Relaxed crystal structures

Co2Pt7 (P-31m), relaxed in r2SCAN:
{"group": "P-31m", "cell": {"a": 4.749, "c": 6.723}, "sites": [["Pt", "1a", 0, 0, 0], ["Co", "2c", "1/3", "2/3", 0], ["Pt", "6k", 0.3386, 0, 0.3221]]}

Co2Pt7 (P63/mcm), relaxed in r2SCAN:
{"group": "P6_3/mcm", "cell": {"a": 4.742, "c": 13.495}, "sites": [["Pt", "2a", 0, 0, 0.25], ["Co", "4c", "1/3", "2/3", 0.25], ["Pt", "12k", 0.3396, 0, 0.0886]]}

Co4Pt3 (Cmmm), relaxed in r2SCAN:
{"group": "Cmmm", "cell": {"a": 3.766, "b": 25.648, "c": 3.767}, "sites": [["Co", "2b", 0.5, 0, 0], ["Co", "2d", 0, 0, 0.5], ["Pt", "4i", 0, 0.0676, 0], ["Co", "4j", 0, 0.4319, 0.5], ["Co", "4i", 0, 0.3628, 0], ["Co", "4j", 0, 0.1371, 0.5], ["Pt", "4i", 0, 0.208, 0], ["Pt", "4j", 0, 0.2922, 0.5]]}

Co4Pt23 (P-31m), relaxed in r2SCAN:
{"group": "P-31m", "cell": {"a": 4.767, "c": 20.348}, "sites": [["Pt", "1a", 0, 0, 0], ["Pt", "2c", "1/3", "2/3", 0], ["Pt", "6k", 0.3342, 0, 0.1142], ["Pt", "6k", 0.6615, 0, 0.2296], ["Pt", "2e", 0, 0, 0.3351], ["Co", "4h", "1/3", "2/3", 0.3355], ["Pt", "6k", 0.3385, 0, 0.4414]]}

CoPt2 (C2/m), relaxed in r2SCAN:
{"group": "C2/m", "cell": {"a": 4.695, "b": 8.181, "c": 8.962, "beta": 100.09}, "sites": [["Pt", "4i", 0.8547, 0, 0.1125], ["Co", "8j", 0.8765, 0.3218, 0.1139], ["Pt", "4i", 0.6127, 0, 0.3623], ["Pt", "8j", 0.6208, 0.3314, 0.3634]]}

CoPt2 (C2/m), relaxed in r2SCAN:
{"group": "C2/m", "cell": {"a": 4.698, "b": 8.163, "c": 15.559, "beta": 95.76}, "sites": [["Pt", "4i", 0.8397, 0, 0.0641], ["Co", "8j", 0.8609, 0.322, 0.0647], ["Pt", "4i", 0.5632, 0, 0.2069], ["Pt", "8j", 0.5704, 0.3314, 0.2077], ["Pt", "4i", 0.2893, 0, 0.3651], ["Pt", "8j", 0.289, 0.3331, 0.3652], ["Co", "2c", 0, 0, 0.5], ["Co", "4h", 0, 0.3346, 0.5]]}
